Relaxed structures: I41/amd ThCl4(001) on Ibam SiSe2(010)

1 cell of ThCl4(001) on 2 of SiSe2(010), with [100] along [101]; the film is strained by −0.1% and −2.7% in the plane and +1.5% along its normal. The learned potential PET-MAD placed the film on the substrate, for up to three pairs of terminations. DFT then relaxed up to 6 Å on each side of the interface, with the rest of the substrate held and the rest of the film rigid, and the same atoms of each slab alone.

The interface (40 Cl, 32 Se, 16 Si and 10 Th atoms), relaxed in r2SCAN+rVV10:
98
Lattice="5.8508 6.0077 0 -5.8508 6.0077 0 0 0 50.4" pbc="T T F"
Se -2.926 7.778 6.641
Se 2.925 7.778 6.641
Se -0.002 4.267 6.65
Se -0.002 10.275 6.65
Si -1.464 3.014 7.87
Si 1.46 3.014 7.867
Si -1.464 9.022 7.87
Si 1.459 9.021 7.867
Se 0 1.739 9.071
Se -2.929 4.278 9.079
Se 2.922 4.278 9.079
Se 0 7.747 9.071
Se 0 4.725 11.534
Se -2.925 7.29 11.534
Se 2.925 7.29 11.534
Se 0 10.733 11.534
Si -4.388 6.008 12.73
Si -1.463 6.008 12.73
Si 1.463 6.008 12.73
Si 4.388 6.008 12.73
Se 0 1.283 13.926
Se -2.925 4.725 13.926
Se 2.925 4.725 13.926
Se 0 7.29 13.926
Se 0 4.287 16.355
Se -2.925 7.729 16.355
Se 2.925 7.729 16.355
Se 0 10.294 16.355
Si -1.463 3.004 17.551
Si 1.463 3.004 17.551
Si -1.463 9.012 17.551
Si 1.463 9.012 17.551
Se 0 1.721 18.747
Se -2.925 4.287 18.747
Se 2.925 4.287 18.747
Se 0 7.729 18.747
Se -2.856 7.275 21.131
Se -0.044 10.743 21.121
Se 0.012 4.704 21.207
Se 2.931 7.295 21.215
Si -4.379 6.004 22.247
Si -1.439 5.997 22.407
Si 1.474 5.993 22.417
Si 4.387 6 22.406
Se 0.089 1.263 23.547
Se -2.998 4.725 23.54
Se 2.949 4.787 23.662
Se 0.005 7.193 23.672
Cl -2.686 7.99 25.68
Cl -0.182 9.999 25.678
Th -4.345 5.978 26.537
Cl -0.493 1.558 26.899
Cl -2.335 4.397 26.866
Cl 2.688 4.969 27.528
Cl 0.32 7.004 27.525
Th -1.424 8.987 28.148
Cl -3.349 7.248 28.855
Cl 0.522 10.705 28.852
Cl -0.223 3.983 29.468
Cl 3.229 7.988 29.47
Th 1.504 5.984 30.02
Cl 3.408 4.157 30.598
Cl -0.399 7.81 30.598
Cl 0.412 1.071 31.365
Cl -3.25 4.882 31.362
Th -1.419 2.978 31.933
Cl 0.434 4.862 32.501
Cl 2.571 7.112 32.505
Cl -2.493 7.867 33.263
Cl -0.347 10.108 33.262
Th -4.345 5.981 33.833
Cl -0.326 1.878 34.4
Cl -2.512 4.076 34.402
Cl 2.601 4.882 35.161
Cl 0.412 7.079 35.164
Th -1.419 8.986 35.733
Cl -3.28 7.112 36.304
Cl 0.435 10.869 36.3
Cl -0.347 4.101 37.062
Cl 3.358 7.867 37.062
Th 1.506 5.981 37.632
Cl 3.339 4.076 38.201
Cl -0.326 7.886 38.199
Cl 0.426 1.101 38.941
Cl -3.265 4.846 38.937
Th -1.417 2.978 39.55
Cl 0.374 4.935 40.131
Cl 2.621 7.045 40.131
Cl -2.476 7.76 40.584
Cl -0.355 10.193 40.585
Th -4.345 5.976 41.406
Cl -0.22 1.974 42.008
Cl -2.597 3.986 42.012
Th -1.42 8.978 42.826
Cl 2.504 4.558 43.397
Cl 0.508 7.406 43.437
Cl -3.098 6.998 43.775
Cl 0.246 10.97 43.77

The strained slab of I41/amd ThCl4(001) alone (40 Cl and 10 Th atoms), relaxed in r2SCAN+rVV10:
50
Lattice="5.8508 6.0077 0 -5.8508 6.0077 0 0 0 32" pbc="T T F"
Cl -2.691 7.983 7.008
Cl -0.156 9.993 7.005
Cl -0.438 1.557 7.404
Cl -2.404 4.404 7.367
Th -4.345 5.98 7.934
Cl 2.709 4.994 8.769
Cl 0.306 6.975 8.766
Th -1.42 8.985 9.347
Cl -3.286 7.193 10.187
Cl 0.453 10.769 10.187
Cl -0.284 4.024 10.652
Cl 3.296 7.943 10.654
Th 1.506 5.983 11.223
Cl 3.353 4.113 11.83
Cl -0.342 7.851 11.83
Cl 0.413 1.071 12.583
Cl -3.249 4.882 12.58
Th -1.418 2.977 13.152
Cl 0.436 4.861 13.719
Cl 2.572 7.112 13.723
Cl -2.491 7.866 14.481
Cl -0.346 10.108 14.481
Th -4.343 5.981 15.051
Cl -0.324 1.877 15.619
Cl -2.511 4.076 15.62
Cl 2.602 4.882 16.379
Cl 0.413 7.078 16.382
Th -1.418 8.985 16.951
Cl -3.279 7.112 17.522
Cl 0.436 10.868 17.518
Cl -0.346 4.1 18.28
Cl 3.359 7.866 18.28
Th 1.507 5.981 18.85
Cl 3.34 4.076 19.419
Cl -0.325 7.885 19.418
Cl 0.427 1.1 20.159
Cl -3.264 4.845 20.155
Th -1.416 2.977 20.768
Cl 0.375 4.934 21.349
Cl 2.623 7.045 21.349
Cl -2.475 7.76 21.803
Cl -0.354 10.192 21.804
Th -4.343 5.975 22.624
Cl -0.219 1.973 23.226
Cl -2.596 3.986 23.23
Th -1.419 8.977 24.044
Cl 2.505 4.557 24.616
Cl 0.509 7.405 24.655
Cl -3.096 6.997 24.993
Cl 0.247 10.97 24.988
